Relaxed structures from a DFT study of interstitial H in amorphous In-Ga-Zn oxide (In:Ga:Zn = 1:1:2)

They can include metastable forms and reference structures, such as a clean host or a free molecule. Learned potentials proposed many of the starting structures, and made any amorphous part.

A periodic cell (Ga18HIn18O90Zn36, charge +1), relaxed in r2SCAN:
163
Lattice="12.7268 0 0 0 12.7268 0 0 0 12.7268" pbc="T T T"
O 2.583 8.883 0.168
In 4.505 2.461 0.367
O 4.447 0.326 0.506
Zn 10.526 9.742 0.479
Ga 10.595 2.399 0.659
O 3.572 6.121 0.728
Zn 7.827 0.97 0.821
Ga 2.136 4.893 0.785
O 11.152 0.461 0.88
In 5.723 5.839 0.949
O 7.855 4.961 1.024
O 12.09 8.588 1.006
Zn 0.49 0.297 1.091
Ga 9.639 5.524 1.079
O 10.926 4.178 1.237
Zn 7.972 10.874 1.257
O 1.107 11.294 1.312
O 0.639 2.116 1.538
Zn 2.47 7.588 1.48
O 6.413 2 1.67
In 5.172 9.623 2.04
O 8.644 12.472 2.224
O 10.733 10.686 2.266
Zn 7.145 3.656 2.431
O 5.773 7.669 2.374
O 6.149 11.414 2.391
O 3.847 2.456 2.489
O 1.559 4.558 2.477
O 9.37 6.58 2.541
Ga 10.505 12.58 2.53
In 4.989 0.545 2.561
O 10.516 2.047 2.701
O 8.155 9.396 2.711
In 12.361 3.655 2.762
Ga 2.121 11.237 2.798
O 5.683 4.935 2.858
Zn 7.727 7.519 2.864
Zn 12.578 8.817 2.852
O 3.361 9.895 2.938
Zn 2.006 1.965 3.014
O 1.496 7.603 3.14
O 2.87 0.088 3.351
Ga 9.799 9.723 3.523
O 12.03 5.443 3.902
Ga 10.582 6.597 3.894
O 11.013 8.384 3.938
Zn 1.526 5.764 4.019
O 0.902 10.354 3.998
Ga 9.453 2.429 4.121
In 4.342 3.733 4.076
O 8.168 3.697 4.057
In 7.4 11.831 4.114
O 11.514 12.608 4.119
In 5.168 6.723 4.266
O 0.678 2.627 4.405
O 3.49 5.59 4.512
O 5.66 0.537 4.567
O 8.368 0.937 4.629
In 2.418 8.853 4.574
O 7.175 7.005 4.8
O 9.047 10.592 4.984
Ga 12.478 11.373 5.092
Zn 3.756 0.379 5.208
O 4.35 8.451 5.191
Zn 12.12 1.446 5.252
O 6.436 10.369 5.315
Zn 6.84 2.032 5.369
Zn 7.918 5.147 5.367
O 9.823 5.87 5.376
O 3.354 2.263 5.478
Zn 7.579 8.845 5.463
O 5.811 3.644 5.601
O 10.454 2.463 5.702
Zn 11.864 5.264 5.917
O 3.521 11.268 5.949
O 1.153 5.219 5.96
Ga 4.893 9.946 6.133
O 11.7 10.055 6.089
O 0.631 12.652 6.104
Zn 9.319 0.824 6.307
In 1.709 3.253 6.353
O 1.578 8.312 6.354
H 2.97 11.285 6.745
Zn 4.758 2.877 7.047
O 11.655 7.206 7.012
O 8.708 8.596 7.017
Ga 12.646 8.756 6.967
In 9.838 10.382 7.019
O 7.937 1.922 7.14
Zn 2.05 6.538 7.079
Zn 9.586 6.761 7.055
O 10.399 12.336 7.16
Zn 9.598 3.46 7.407
O 8.325 5 7.352
O 0.352 2.228 7.606
O 11.369 4.6 7.671
O 3.889 6.578 7.66
Ga 0.681 0.445 7.842
O 5.278 1.155 7.884
O 3.158 3.598 7.949
O 5.045 9.649 7.907
Ga 7.067 1.042 8.494
Ga 11.776 6.242 8.645
O 0.185 9.52 8.612
Ga 3.973 5.095 8.67
Zn 4.952 7.865 8.656
Zn 10.499 0.365 8.844
O 5.682 4.329 8.843
O 2.255 12.705 8.806
Ga 7.288 5.278 8.861
O 0.974 6.542 8.876
O 6.757 7.048 8.914
O 7.436 11.995 8.857
O 10.203 2.333 8.992
O 9.933 6.946 9.109
In 8.368 8.368 9.124
Zn 5.959 10.773 9.098
In 12.036 3.271 9.29
O 9.783 10.03 9.254
O 12.428 12.572 9.337
In 4.116 0.565 9.448
In 1.585 8.443 9.726
O 7.19 1.905 10.111
Zn 11.524 9.602 10.051
O 11.725 5.219 10.232
O 3.634 8.251 10.198
O 7.094 9.598 10.251
Ga 1.302 12.087 10.303
Zn 5.825 3.21 10.414
O 1.04 3.393 10.391
O 8.248 4.676 10.38
O 3.287 5.327 10.384
O 4.763 11.627 10.522
O 9.691 0.127 10.589
Zn 9.053 2.08 10.61
Zn 2.914 3.409 10.612
Zn 1.05 5.434 10.609
Zn 9.864 5.709 10.692
In 8.447 11.21 10.712
O 4.253 2.074 10.812
O 1.893 10.46 10.81
O 12.682 8.281 11.061
Zn 4.043 6.776 11.489
Zn 3.701 9.754 11.51
In 11.513 0.113 11.556
O 11.526 2.287 11.718
O 0.941 0.425 11.768
O 11.618 10.735 11.752
Zn 6.851 8.785 12.005
Zn 7.686 3.962 12.109
O 5.887 7.164 12.11
Zn 0.773 2.483 12.168
Ga 5.481 11.916 12.239
O 5.699 4.005 12.285
O 7.286 12.208 12.335
O 10.181 6.536 12.397
O 0.944 5.867 12.502
Zn 12.078 6.981 12.466
O 8.68 9.806 12.482
O 8.865 2.371 12.606
O 2.617 3.339 12.645
In 0.716 9.782 12.558
O 5.309 10.074 12.7

A periodic cell (Ga18HIn18O90Zn36, charge +1), relaxed in HSE06:
163
Lattice="12.7268 0 0 0 12.7268 0 0 0 12.7268" pbc="T T T"
O 2.569 8.902 0.175
In 4.504 2.462 0.371
O 4.465 0.338 0.508
Zn 10.539 9.77 0.474
Ga 10.583 2.378 0.694
O 3.569 6.119 0.721
Zn 7.815 0.962 0.827
Ga 2.141 4.891 0.772
O 11.152 0.436 0.89
In 5.716 5.832 0.943
O 7.857 4.964 1.021
O 12.105 8.61 1.002
Zn 0.473 0.298 1.09
Ga 9.642 5.51 1.093
O 10.906 4.15 1.294
Zn 7.977 10.866 1.254
O 1.114 11.302 1.313
Zn 2.473 7.588 1.467
O 0.629 2.12 1.552
O 6.409 2 1.68
In 5.17 9.63 2.044
O 8.628 12.457 2.233
O 10.713 10.691 2.265
Zn 7.146 3.666 2.43
O 5.757 7.681 2.371
O 6.137 11.413 2.394
O 3.854 2.464 2.491
O 1.559 4.58 2.463
O 9.366 6.572 2.545
Ga 10.486 12.584 2.54
In 4.996 0.553 2.557
O 10.468 1.991 2.699
O 8.151 9.386 2.703
In 12.385 3.68 2.759
O 5.683 4.946 2.845
Ga 2.128 11.237 2.791
Zn 7.719 7.515 2.86
Zn 12.584 8.814 2.853
O 3.368 9.901 2.939
Zn 2.01 1.967 3.011
O 1.513 7.616 3.14
O 2.873 0.089 3.334
Ga 9.791 9.72 3.512
O 12.029 5.453 3.898
Ga 10.582 6.602 3.888
O 11.009 8.386 3.919
Zn 1.552 5.775 4.013
O 0.915 10.364 4.001
Ga 9.431 2.402 4.123
In 4.357 3.736 4.068
O 8.169 3.688 4.059
In 7.388 11.816 4.109
O 11.512 12.591 4.121
In 5.166 6.741 4.251
O 0.664 2.642 4.395
O 3.517 5.587 4.496
O 5.649 0.522 4.554
O 8.35 0.911 4.636
In 2.421 8.864 4.567
O 7.162 7.008 4.793
O 9.035 10.563 4.981
Ga 12.485 11.371 5.096
Zn 3.747 0.375 5.185
Zn 12.115 1.441 5.224
O 4.343 8.458 5.183
O 6.431 10.366 5.309
Zn 6.832 2.001 5.384
Zn 7.941 5.157 5.356
O 9.828 5.891 5.374
O 3.332 2.264 5.459
Zn 7.587 8.85 5.465
O 5.793 3.602 5.589
O 10.44 2.437 5.694
Zn 11.884 5.293 5.91
O 1.171 5.224 5.952
O 3.526 11.272 5.961
Ga 4.892 9.949 6.13
O 11.713 10.055 6.095
O 0.618 12.657 6.111
Zn 9.308 0.812 6.309
In 1.715 3.265 6.335
O 1.577 8.314 6.334
H 2.981 11.289 6.755
Zn 4.732 2.854 7.035
O 11.666 7.212 7.014
O 8.714 8.597 7.02
Ga 12.66 8.757 6.969
In 9.849 10.363 7.008
Zn 2.052 6.551 7.084
Zn 9.593 6.758 7.063
O 7.933 1.906 7.152
O 10.352 12.311 7.177
Zn 9.594 3.45 7.41
O 8.328 4.999 7.354
O 0.386 2.241 7.599
O 11.375 4.607 7.653
O 3.887 6.578 7.674
Ga 0.703 0.459 7.84
O 5.275 1.161 7.92
O 3.158 3.614 7.923
O 5.06 9.652 7.898
Ga 7.066 1.05 8.518
Ga 11.78 6.246 8.639
Zn 4.956 7.87 8.643
O 0.2 9.51 8.614
Ga 3.979 5.09 8.666
Zn 10.52 0.357 8.846
O 2.261 12.721 8.824
O 5.687 4.348 8.86
Ga 7.294 5.286 8.866
O 0.97 6.556 8.881
O 6.772 7.056 8.911
O 7.417 12.009 8.896
O 10.234 2.33 8.995
O 9.943 6.957 9.111
In 8.377 8.371 9.116
Zn 5.957 10.769 9.112
In 12.055 3.283 9.242
O 9.782 10.022 9.248
O 12.441 12.583 9.319
In 4.115 0.564 9.468
In 1.58 8.444 9.742
Zn 11.53 9.613 10.045
O 7.215 1.936 10.114
O 11.726 5.204 10.204
O 3.62 8.253 10.201
O 7.11 9.591 10.247
Ga 1.288 12.092 10.302
Zn 5.82 3.21 10.413
O 1.022 3.38 10.391
O 8.245 4.7 10.39
O 3.286 5.316 10.375
O 4.76 11.633 10.532
O 9.701 0.111 10.59
Zn 9.081 2.067 10.624
Zn 2.898 3.409 10.627
Zn 1.034 5.423 10.605
Zn 9.875 5.713 10.69
In 8.444 11.208 10.711
O 4.248 2.08 10.809
O 1.883 10.471 10.81
O 12.689 8.295 11.067
Zn 4.049 6.766 11.475
Zn 3.687 9.755 11.514
In 11.502 0.118 11.572
O 11.634 10.748 11.743
O 0.918 0.424 11.764
O 11.506 2.274 11.759
Zn 6.835 8.787 11.992
Zn 7.69 3.958 12.112
O 5.884 7.155 12.118
Zn 0.749 2.48 12.169
Ga 5.482 11.912 12.246
O 5.698 3.993 12.299
O 7.281 12.203 12.331
O 10.21 6.495 12.411
O 0.943 5.859 12.497
Zn 12.09 7.001 12.476
O 8.69 9.819 12.471
O 8.863 2.363 12.62
In 0.719 9.801 12.557
O 2.615 3.33 12.652
O 5.305 10.074 12.709

A periodic cell (Ga18HIn18O90Zn36, net moment 1 μB), relaxed in r2SCAN:
163
Lattice="12.7268 0 0 0 12.7268 0 0 0 12.7268" pbc="T T T"
O 8.879 2.395 -0.001
O 2.599 3.373 0.002
O 5.271 10.074 0.006
In 4.457 2.451 0.459
Zn 10.525 9.739 0.508
O 4.44 0.316 0.55
Ga 10.7 2.413 0.728
Ga 2.123 4.965 0.827
O 3.519 6.222 0.81
O 11.146 0.406 0.86
Zn 7.832 0.991 0.876
In 5.672 5.837 0.919
O 7.794 5.034 1.041
Zn 0.511 0.491 1.088
O 0.044 2.423 1.133
Ga 9.586 5.573 1.107
O 12.124 8.594 1.052
O 1.15 11.407 1.162
Zn 7.988 10.87 1.272
O 10.812 4.227 1.365
Zn 2.569 7.831 1.648
O 6.378 1.993 1.738
In 5.235 9.602 2.091
O 8.607 12.455 2.246
O 10.692 10.698 2.254
Zn 7.106 3.684 2.436
O 5.779 7.631 2.375
O 6.142 11.398 2.436
O 1.587 4.647 2.529
Ga 10.474 12.607 2.53
In 5 0.51 2.625
O 3.753 2.348 2.558
O 9.358 6.651 2.56
H 0.868 0.862 2.681
O 10.421 1.95 2.697
O 3.267 9.716 2.677
Ga 2.115 11.179 2.659
In 12.416 3.788 2.75
O 5.577 4.89 2.835
O 8.121 9.412 2.771
Zn 7.701 7.526 2.903
Zn 12.624 8.741 2.924
O 1.57 7.682 3.301
O 3.004 12.602 3.372
Ga 9.797 9.744 3.541
Zn 2.094 1.68 3.556
O 12.042 5.525 3.933
Ga 10.56 6.626 3.92
O 0.881 10.405 3.912
O 8.18 3.762 4.012
O 11.008 8.408 3.965
Ga 9.384 2.423 4.097
In 4.307 3.643 4.096
Zn 1.592 5.846 4.087
In 7.422 11.772 4.146
O 11.469 12.617 4.134
In 5.11 6.654 4.241
O 0.577 2.661 4.387
O 8.302 0.946 4.636
O 3.498 5.472 4.648
O 5.627 0.419 4.658
In 2.492 9.125 4.719
O 7.124 6.919 4.813
O 9.138 10.702 4.974
O 4.42 8.419 5.112
Ga 12.483 11.398 5.059
Zn 3.75 0.058 5.317
Zn 12.042 1.466 5.267
O 3.137 2.039 5.306
Zn 7.932 5.129 5.372
O 9.806 5.879 5.393
O 6.514 10.315 5.379
Zn 6.747 1.879 5.461
O 5.766 3.521 5.608
Zn 7.452 8.69 5.565
O 10.384 2.472 5.691
O 3.417 10.945 5.733
Zn 11.88 5.281 5.921
O 1.153 5.19 6
Ga 4.893 9.948 6.121
O 11.742 10.075 6.082
O 0.591 12.706 6.077
Zn 9.291 0.799 6.287
In 1.76 3.243 6.388
O 1.57 8.281 6.353
O 11.645 7.219 7.016
O 8.719 8.573 7.001
Ga 12.657 8.759 6.964
In 9.849 10.365 6.979
Zn 2.063 6.537 7.073
Zn 9.587 6.734 7.083
O 7.91 1.88 7.17
O 10.365 12.327 7.165
Zn 4.971 3.015 7.27
Zn 9.557 3.437 7.383
O 8.287 4.972 7.371
O 0.349 2.238 7.587
O 11.337 4.622 7.654
O 3.883 6.571 7.704
Ga 0.688 0.444 7.827
O 3.218 3.609 7.913
O 5.184 9.597 7.879
O 5.324 1.212 7.993
Ga 7.118 1.064 8.609
Ga 11.765 6.253 8.645
O 0.146 9.52 8.62
Ga 3.93 5.115 8.75
Zn 4.949 7.866 8.678
Zn 10.481 0.358 8.842
O 2.229 0.098 8.879
O 10.182 2.32 8.925
O 5.663 4.314 8.887
Ga 7.29 5.274 8.908
O 0.962 6.558 8.88
O 6.755 7.037 8.912
O 7.392 12.009 8.952
O 9.92 6.952 9.119
In 8.347 8.377 9.114
Zn 5.932 10.767 9.124
In 12.004 3.27 9.232
O 9.753 10.025 9.234
O 12.415 12.584 9.322
In 4.108 0.584 9.492
In 1.561 8.478 9.724
Zn 11.482 9.583 10.044
O 7.302 1.99 10.181
O 11.701 5.202 10.213
O 3.61 8.324 10.158
O 1.054 3.416 10.311
O 7.078 9.585 10.273
Ga 1.268 12.176 10.342
O 8.224 4.734 10.45
Zn 5.845 3.192 10.494
O 3.256 5.374 10.454
O 9.66 0.104 10.576
Zn 1.024 5.46 10.59
O 4.736 11.624 10.56
Zn 9.21 2.122 10.714
Zn 9.865 5.732 10.721
In 8.424 11.195 10.746
Zn 2.919 3.458 10.759
O 1.85 10.537 10.826
O 4.246 2.092 10.864
O 12.654 8.272 11.06
O 11.289 2.292 11.539
Zn 3.667 9.833 11.491
In 11.459 0.085 11.566
Zn 3.857 6.954 11.608
O 11.574 10.706 11.742
O 0.854 0.544 11.782
Zn 0.582 2.653 12.012
Zn 6.803 8.779 12.015
O 5.79 7.196 12.106
Zn 7.704 3.928 12.171
O 5.691 3.972 12.349
Ga 5.473 11.914 12.285
O 10.18 6.563 12.422
O 7.276 12.211 12.375
O 0.842 5.745 12.492
Zn 12.086 6.99 12.508
In 0.689 9.784 12.539
O 8.661 9.785 12.505
O 2.514 8.722 12.717

A periodic cell (Ga18HIn18O90Zn36, net moment 1 μB), relaxed in HSE06:
163
Lattice="12.7268 0 0 0 12.7268 0 0 0 12.7268" pbc="T T T"
O 2.408 3.297 0.033
O 5.258 10.073 0.021
In 4.437 2.443 0.448
Zn 10.556 9.713 0.497
O 4.436 0.321 0.551
Ga 10.563 2.445 0.77
Ga 2.023 4.986 0.819
Zn 7.792 0.962 0.865
In 5.633 5.818 0.94
O 3.478 6.143 0.861
Zn 0.618 0.258 1.028
O 11.296 0.496 1.007
O 7.83 4.98 1.037
O 12.127 8.558 1.04
Ga 9.617 5.537 1.101
O 1.222 11.232 1.199
H 1.572 2.481 1.325
O 10.943 4.225 1.283
Zn 8.021 10.873 1.268
O 6.387 1.981 1.733
Zn 2.62 7.826 1.681
O 0.876 1.99 1.81
In 5.285 9.622 2.111
O 8.702 12.485 2.21
O 10.731 10.646 2.275
Zn 7.114 3.673 2.443
O 5.763 7.634 2.375
O 6.179 11.433 2.419
O 3.794 2.4 2.522
O 1.41 4.625 2.48
O 9.35 6.605 2.548
In 4.981 0.529 2.62
Ga 10.543 12.508 2.553
O 8.133 9.394 2.748
O 3.325 9.682 2.719
Ga 2.166 11.128 2.722
O 10.561 2.16 2.762
O 5.612 4.898 2.843
In 12.303 3.7 2.896
Zn 7.693 7.504 2.9
Zn 12.612 8.724 2.922
O 1.564 7.679 3.307
O 2.916 12.67 3.319
Zn 2.065 1.776 3.525
Ga 9.78 9.723 3.554
Ga 10.517 6.617 3.933
O 0.893 10.384 3.942
O 8.168 3.724 4.039
O 11.979 5.503 3.962
Zn 1.565 5.816 4.045
O 10.988 8.388 3.958
Ga 9.402 2.422 4.144
In 4.348 3.643 4.1
In 7.412 11.772 4.147
O 11.518 12.632 4.127
In 5.083 6.67 4.227
O 0.557 2.678 4.51
O 5.622 0.418 4.634
O 8.315 0.934 4.619
O 3.483 5.459 4.555
In 2.482 9.086 4.746
O 7.086 6.91 4.809
O 9.137 10.732 4.958
Ga 12.492 11.384 5.069
O 4.391 8.387 5.175
Zn 3.711 0.085 5.274
O 3.173 2.079 5.305
O 6.489 10.284 5.316
Zn 12.053 1.456 5.367
Zn 6.75 1.877 5.444
Zn 7.888 5.118 5.38
O 9.74 5.907 5.399
O 5.771 3.517 5.624
Zn 7.396 8.655 5.61
O 3.417 10.953 5.674
O 10.361 2.433 5.75
Zn 11.892 5.336 5.933
O 1.159 5.214 5.989
Ga 4.878 9.964 6.104
O 11.708 10.08 6.083
O 0.576 12.669 6.113
Zn 9.259 0.773 6.302
In 1.759 3.261 6.351
O 1.545 8.31 6.386
O 11.617 7.242 7.023
O 8.692 8.596 7.023
Ga 12.63 8.78 6.978
In 9.823 10.37 6.977
Zn 2.046 6.557 7.073
Zn 9.55 6.735 7.091
O 7.888 1.856 7.189
O 10.304 12.318 7.228
Zn 4.916 2.987 7.254
Zn 9.507 3.414 7.419
O 8.255 4.956 7.385
O 0.351 2.222 7.547
O 11.296 4.646 7.625
O 3.861 6.572 7.709
Ga 0.703 0.438 7.845
O 3.19 3.631 7.899
O 5.21 9.616 7.854
O 5.272 1.194 8.016
Ga 7.06 1.032 8.599
Ga 11.729 6.276 8.645
Zn 4.933 7.884 8.649
O 0.139 9.546 8.625
Ga 3.909 5.121 8.748
O 2.218 0.057 8.893
Zn 10.498 0.355 8.898
O 5.631 4.325 8.895
Ga 7.254 5.281 8.907
O 0.923 6.574 8.87
O 6.753 7.048 8.923
O 10.206 2.338 9.022
O 7.402 12.003 8.975
In 12.033 3.313 9.105
O 9.895 6.946 9.12
In 8.345 8.385 9.13
Zn 5.932 10.763 9.142
O 9.745 10.028 9.259
O 12.41 12.599 9.332
In 4.074 0.576 9.528
In 1.544 8.477 9.701
O 3.583 8.324 10.129
Zn 11.485 9.628 10.059
O 7.21 1.957 10.176
O 1.051 3.407 10.211
O 11.68 5.175 10.175
O 7.083 9.581 10.293
Ga 1.229 12.101 10.32
O 8.195 4.696 10.432
Zn 5.784 3.193 10.48
Zn 0.995 5.444 10.547
O 3.228 5.371 10.455
O 4.726 11.622 10.57
O 9.684 0.124 10.654
Zn 9.084 2.091 10.672
Zn 9.843 5.697 10.698
Zn 2.892 3.483 10.754
O 1.84 10.493 10.836
In 8.435 11.191 10.76
O 4.185 2.099 10.891
O 12.636 8.279 11.042
Zn 3.665 9.82 11.473
Zn 3.776 6.974 11.644
In 11.45 0.1 11.677
O 0.889 0.489 11.763
O 11.471 2.28 11.836
O 11.645 10.745 11.777
Zn 0.657 2.511 11.876
Zn 6.698 8.758 11.983
O 5.724 7.155 12.127
Zn 7.649 3.952 12.156
Ga 5.463 11.905 12.293
O 5.636 3.965 12.358
O 0.839 5.784 12.427
O 10.161 6.518 12.402
O 7.262 12.202 12.368
Zn 12.054 6.976 12.477
In 0.725 9.693 12.539
O 8.73 9.836 12.494
O 8.86 2.373 12.681
O 2.557 8.629 12.694

A periodic cell (Ga18HIn18O90Zn36, charge -1), relaxed in r2SCAN:
163
Lattice="12.7268 0 0 0 12.7268 0 0 0 12.7268" pbc="T T T"
O 8.898 2.407 0.016
O 2.616 3.387 0.012
O 5.264 10.085 0.003
O 4.463 0.328 0.53
In 4.463 2.455 0.463
Zn 10.537 9.757 0.511
Ga 10.742 2.45 0.726
Ga 2.115 4.968 0.84
O 3.516 6.217 0.838
O 11.159 0.409 0.88
Zn 7.853 1 0.88
In 5.659 5.84 0.913
O 7.775 5.056 1.041
O 12.12 8.589 1.046
O 12.715 2.5 1.106
Ga 9.566 5.598 1.113
O 1.191 11.348 1.105
Zn 0.499 0.499 1.185
Zn 7.987 10.875 1.266
O 10.768 4.257 1.407
O 6.392 1.998 1.742
Zn 2.578 7.846 1.653
In 5.234 9.612 2.1
O 8.614 12.457 2.248
O 10.705 10.707 2.266
Zn 7.098 3.696 2.442
O 5.773 7.635 2.379
O 6.171 11.397 2.405
O 3.744 2.328 2.545
O 1.594 4.656 2.543
Ga 10.476 12.624 2.546
In 5.021 0.505 2.616
O 9.349 6.673 2.568
O 3.256 9.675 2.648
Ga 2.13 11.193 2.62
O 10.432 1.953 2.713
O 8.135 9.41 2.742
H 0.873 0.653 2.796
In 12.419 3.795 2.758
O 5.559 4.883 2.833
Zn 7.687 7.534 2.907
Zn 12.622 8.764 2.915
O 1.553 7.69 3.301
O 3.135 12.509 3.357
Zn 2.062 1.625 3.488
Ga 9.795 9.744 3.534
O 12.042 5.54 3.937
Ga 10.562 6.634 3.92
O 0.882 10.431 3.897
O 8.176 3.77 4.015
O 11.012 8.416 3.966
Ga 9.385 2.434 4.1
In 4.275 3.622 4.091
Zn 1.585 5.857 4.096
In 7.42 11.782 4.144
In 5.104 6.644 4.242
O 11.366 12.595 4.209
O 0.562 2.718 4.432
O 8.314 0.947 4.637
O 5.654 0.411 4.661
O 3.493 5.46 4.654
In 2.475 9.14 4.71
O 7.119 6.928 4.816
O 9.088 10.634 4.992
O 4.38 8.39 5.124
Ga 12.481 11.408 5.055
Zn 12.042 1.474 5.213
Zn 3.749 0.036 5.286
O 3.13 2.015 5.289
O 6.46 10.281 5.281
Zn 7.931 5.141 5.37
O 9.803 5.886 5.393
Zn 6.749 1.876 5.465
Zn 7.485 8.722 5.543
O 5.752 3.511 5.595
O 10.379 2.485 5.696
O 3.406 10.928 5.77
Zn 11.883 5.267 5.919
O 1.151 5.208 6.008
Ga 4.883 9.92 6.111
O 11.744 10.077 6.079
O 0.585 12.714 6.076
Zn 9.312 0.808 6.286
In 1.734 3.233 6.346
O 1.569 8.29 6.356
O 11.638 7.225 7.022
O 8.712 8.568 7.01
Ga 12.655 8.759 6.963
In 9.857 10.354 6.989
Zn 2.074 6.542 7.067
Zn 9.587 6.732 7.088
O 7.912 1.879 7.167
Zn 4.944 3.004 7.25
O 10.338 12.315 7.188
Zn 9.564 3.438 7.379
O 8.285 4.971 7.372
O 0.366 2.245 7.618
O 11.343 4.622 7.66
O 3.89 6.569 7.704
Ga 0.693 0.45 7.826
O 3.205 3.62 7.887
O 5.263 9.576 7.854
O 5.332 1.22 8.002
Ga 7.128 1.071 8.612
Ga 11.77 6.247 8.645
O 0.139 9.522 8.618
Ga 3.922 5.11 8.748
Zn 4.957 7.862 8.677
O 2.234 0.09 8.879
Zn 10.496 0.356 8.858
O 10.181 2.314 8.909
O 5.658 4.31 8.887
Ga 7.287 5.266 8.91
O 0.963 6.56 8.881
O 6.757 7.029 8.927
O 7.399 12.015 8.955
O 9.917 6.947 9.12
In 8.344 8.371 9.12
Zn 5.94 10.77 9.118
O 9.754 10.014 9.24
In 12.003 3.258 9.257
O 12.423 12.578 9.32
In 4.105 0.594 9.49
In 1.564 8.483 9.711
O 3.617 8.349 10.124
Zn 11.486 9.588 10.05
O 7.319 1.993 10.187
O 11.7 5.205 10.219
O 1.059 3.427 10.331
O 7.079 9.589 10.277
Ga 1.272 12.186 10.354
Zn 5.855 3.189 10.493
O 8.219 4.736 10.456
O 3.256 5.395 10.454
O 4.746 11.629 10.548
O 9.68 0.092 10.592
Zn 1.024 5.465 10.597
Zn 9.235 2.113 10.726
Zn 9.863 5.731 10.721
In 8.436 11.194 10.747
Zn 2.924 3.481 10.775
O 1.856 10.535 10.813
O 4.245 2.106 10.856
O 12.658 8.266 11.054
O 11.273 2.284 11.497
Zn 3.672 9.847 11.472
In 11.481 0.087 11.593
Zn 3.8 7.006 11.639
O 11.582 10.703 11.742
O 0.867 0.552 11.79
Zn 0.603 2.638 12.028
Zn 6.79 8.784 12.015
O 5.759 7.214 12.11
Zn 7.714 3.922 12.183
O 5.7 3.969 12.347
Ga 5.488 11.919 12.275
O 10.168 6.573 12.419
O 7.289 12.221 12.368
O 0.851 5.766 12.497
Zn 12.078 6.987 12.509
In 0.71 9.759 12.531
O 8.67 9.792 12.502
O 2.54 8.647 12.657
